Relaxed structures: P63/mmc Ti2AlN(0001) on Fm-3m ScAs(100)

12 cells of Ti2AlN(0001) on 6 of ScAs(100), with [11-20] along [01-3]; the film is strained by +2.2% and −4.5% in the plane and +0.8% along its normal. The learned potential PET-MAD placed the film on the substrate, for up to three pairs of terminations. DFT then relaxed up to 6 Å on each side of the interface, with the rest of the substrate held and the rest of the film rigid, and the same atoms of each slab alone.

The interface (24 Al, 30 As, 24 N, 30 Sc and 48 Ti atoms), relaxed in r2SCAN+rVV10:
156
Lattice="3.868 7.7361 0 -7.7361 7.7361 0 0 0 38.4" pbc="T T F"
As -1.932 1.936 6.78
As -5.8 5.804 6.78
As -1.932 5.804 6.78
As 1.936 5.804 6.78
As -5.8 9.672 6.78
As -1.932 9.672 6.78
Sc -0.002 0.005 6.961
Sc -3.87 3.873 6.961
Sc -0.002 3.873 6.961
Sc -3.87 7.741 6.961
Sc -0.002 7.741 6.961
Sc -3.87 11.609 6.961
As -0.001 0.001 9.6
Sc -1.934 1.936 9.579
As -3.869 3.869 9.6
As -0.001 3.869 9.6
Sc -5.802 5.804 9.579
Sc -1.934 5.804 9.579
Sc 1.934 5.804 9.579
As -3.869 7.737 9.6
As -0.001 7.737 9.6
Sc -5.802 9.672 9.579
Sc -1.934 9.672 9.579
As -3.869 11.605 9.6
Sc 0 0 12.318
As -1.934 1.934 12.318
Sc -3.868 3.868 12.318
Sc 0 3.868 12.318
As -5.802 5.802 12.318
As -1.934 5.802 12.318
As 1.934 5.802 12.318
Sc -3.868 7.736 12.318
Sc 0 7.736 12.318
As -5.802 9.67 12.318
As -1.934 9.67 12.318
Sc -3.868 11.604 12.318
Sc -1.91 1.937 15.04
As -3.838 3.888 15.042
As -0.019 3.898 15.027
Sc -1.95 5.837 14.994
Sc 1.926 5.801 15.024
As -3.91 7.723 15.046
As 0.013 7.747 15.008
Sc -5.843 9.669 15.043
Sc -1.943 9.679 15.025
As -3.903 11.596 15.012
Sc -1.934 13.501 15.017
As -3.869 15.44 15.028
Sc -0.071 3.981 17.625
Sc 0.037 7.927 17.601
Sc -3.981 11.446 17.616
Sc -3.825 15.31 17.631
Sc -3.762 3.781 17.669
Sc -3.959 7.842 17.675
As -1.946 9.698 17.665
As -1.777 1.92 18.008
As -5.982 9.648 17.998
As 1.86 5.829 18.107
As -1.923 6.012 18.242
As -1.955 13.333 18.206
Ti -0.009 1.918 20.178
Ti -1.95 9.679 20.186
Ti -1.628 4.45 20.304
Ti 1.317 4.476 20.304
Ti -0.34 7.007 20.328
Ti -6.114 7.134 20.324
Ti 2.539 7.121 20.316
Ti -4.783 9.676 20.305
Ti 0.898 9.663 20.307
Ti -3.521 12.334 20.348
Ti -3.206 7.066 20.383
Ti -0.68 12.267 20.387
N -1.508 2.765 21.444
N -6.318 10.521 21.434
N 0.108 0.242 21.484
N -0.201 5.328 21.463
N -3.108 5.361 21.506
N 2.696 5.403 21.477
N 1.058 7.948 21.475
N -4.706 7.98 21.51
N -1.81 7.955 21.455
N -0.554 10.539 21.485
N -3.415 10.573 21.467
N -2.143 13.169 21.543
Ti -0.09 3.637 22.626
Ti -6.216 8.843 22.64
Ti -3.289 8.847 22.637
Ti -0.426 8.819 22.636
Ti 2.481 8.823 22.637
Ti -4.93 11.411 22.649
Ti -2.986 3.654 22.658
Ti -1.687 6.225 22.67
Ti 1.193 6.237 22.663
Ti -4.595 6.265 22.689
Ti -2.025 11.411 22.663
Ti -3.647 14.005 22.662
Al 0.066 1.978 24.903
Al -4.447 4.556 24.903
Al -1.546 4.556 24.903
Al 1.356 4.556 24.903
Al -6.058 7.135 24.903
Al -3.157 7.135 24.903
Al -0.256 7.135 24.903
Al 2.645 7.135 24.903
Al -4.769 9.714 24.903
Al -1.868 9.714 24.903
Al 1.033 9.714 24.903
Al -3.479 12.292 24.903
Ti -2.962 3.687 27.12
Ti -0.061 3.687 27.12
Ti -4.574 6.265 27.12
Ti -1.673 6.265 27.12
Ti 1.228 6.265 27.12
Ti -6.185 8.844 27.12
Ti -3.284 8.844 27.12
Ti -0.383 8.844 27.12
Ti 2.518 8.844 27.12
Ti -4.896 11.423 27.12
Ti -1.995 11.423 27.12
Ti -3.607 14.001 27.12
N -1.467 2.823 28.297
N -3.078 5.401 28.297
N -0.177 5.401 28.297
N -7.591 7.98 28.297
N -4.69 7.98 28.297
N -1.789 7.98 28.297
N 1.112 7.98 28.297
N -6.302 10.559 28.297
N -3.401 10.559 28.297
N -0.5 10.559 28.297
N -5.012 13.137 28.297
N -2.111 13.138 28.297
Ti 0.03 1.958 29.475
Ti -4.483 4.537 29.475
Ti -1.582 4.537 29.475
Ti 1.319 4.537 29.475
Ti -6.095 7.115 29.475
Ti -3.194 7.115 29.475
Ti -0.293 7.115 29.475
Ti 2.608 7.115 29.475
Ti -4.805 9.694 29.475
Ti -1.904 9.694 29.475
Ti 0.997 9.694 29.475
Ti -3.516 12.273 29.475
Al -3.008 3.668 31.719
Al -0.107 3.668 31.719
Al -4.62 6.246 31.719
Al -1.719 6.246 31.719
Al 1.182 6.246 31.719
Al -6.232 8.825 31.719
Al -3.33 8.825 31.719
Al -0.429 8.825 31.719
Al 2.472 8.825 31.719
Al -4.942 11.404 31.719
Al -2.041 11.404 31.719
Al -3.653 13.982 31.719

The strained slab of P63/mmc Ti2AlN(0001) alone (24 Al, 24 N and 48 Ti atoms), relaxed in r2SCAN+rVV10:
96
Lattice="3.868 7.7361 0 -7.7361 7.7361 0 0 0 25.6" pbc="T T F"
Ti -0.047 1.932 7.103
Ti -1.659 4.51 7.103
Ti 1.242 4.51 7.103
Ti -6.171 7.089 7.103
Ti -3.27 7.089 7.103
Ti -0.369 7.089 7.103
Ti 2.532 7.089 7.103
Ti -4.882 9.668 7.103
Ti -1.981 9.668 7.103
Ti 0.92 9.668 7.103
Ti -3.593 12.246 7.103
Ti -0.692 12.246 7.103
N 0.076 0.215 8.25
N -1.536 2.793 8.25
N 1.365 2.794 8.25
N -3.148 5.372 8.25
N -0.247 5.372 8.25
N 2.654 5.372 8.25
N -4.76 7.951 8.25
N -1.858 7.951 8.25
N 1.042 7.951 8.25
N -3.47 10.53 8.25
N -0.569 10.53 8.25
N -2.181 13.108 8.25
Ti -3.031 3.656 9.428
Ti -0.13 3.656 9.428
Ti -4.643 6.235 9.428
Ti -1.742 6.235 9.428
Ti 1.159 6.235 9.428
Ti -6.255 8.813 9.428
Ti -3.354 8.813 9.428
Ti -0.453 8.813 9.428
Ti 2.448 8.813 9.428
Ti -4.965 11.392 9.428
Ti -2.064 11.392 9.428
Ti -3.676 13.971 9.428
Al 0.016 1.962 11.676
Al -4.497 4.541 11.676
Al -1.596 4.541 11.676
Al 1.306 4.541 11.676
Al -6.108 7.12 11.676
Al -3.207 7.12 11.676
Al -0.306 7.12 11.676
Al 2.595 7.12 11.676
Al -4.819 9.698 11.676
Al -1.918 9.698 11.676
Al 0.983 9.698 11.676
Al -3.53 12.277 11.676
Ti -3.012 3.671 13.894
Ti -0.111 3.671 13.894
Ti -4.624 6.25 13.894
Ti -1.723 6.25 13.894
Ti 1.178 6.25 13.894
Ti -6.235 8.829 13.894
Ti -3.334 8.829 13.894
Ti -0.433 8.829 13.894
Ti 2.468 8.829 13.894
Ti -4.946 11.407 13.894
Ti -2.045 11.407 13.894
Ti -3.657 13.986 13.894
N 0.095 0.229 15.07
N -1.517 2.807 15.07
N 1.384 2.807 15.07
N -3.129 5.386 15.07
N -0.227 5.386 15.07
N 2.674 5.386 15.07
N -4.74 7.965 15.07
N -1.839 7.965 15.07
N 1.062 7.965 15.07
N -3.451 10.544 15.07
N -0.55 10.544 15.07
N -2.161 13.122 15.07
Ti -0.02 1.943 16.248
Ti -1.632 4.521 16.248
Ti 1.269 4.521 16.248
Ti -6.145 7.1 16.248
Ti -3.244 7.1 16.248
Ti -0.343 7.1 16.248
Ti 2.558 7.1 16.248
Ti -4.856 9.679 16.248
Ti -1.955 9.679 16.248
Ti 0.947 9.679 16.248
Ti -3.566 12.257 16.248
Ti -0.665 12.257 16.248
Al -3.058 3.652 18.492
Al -0.157 3.652 18.492
Al -4.67 6.231 18.492
Al -1.769 6.231 18.492
Al 1.132 6.231 18.492
Al -6.282 8.81 18.492
Al -3.381 8.81 18.492
Al -0.48 8.81 18.492
Al 2.421 8.81 18.492
Al -4.992 11.388 18.492
Al -2.091 11.388 18.492
Al -3.703 13.967 18.492
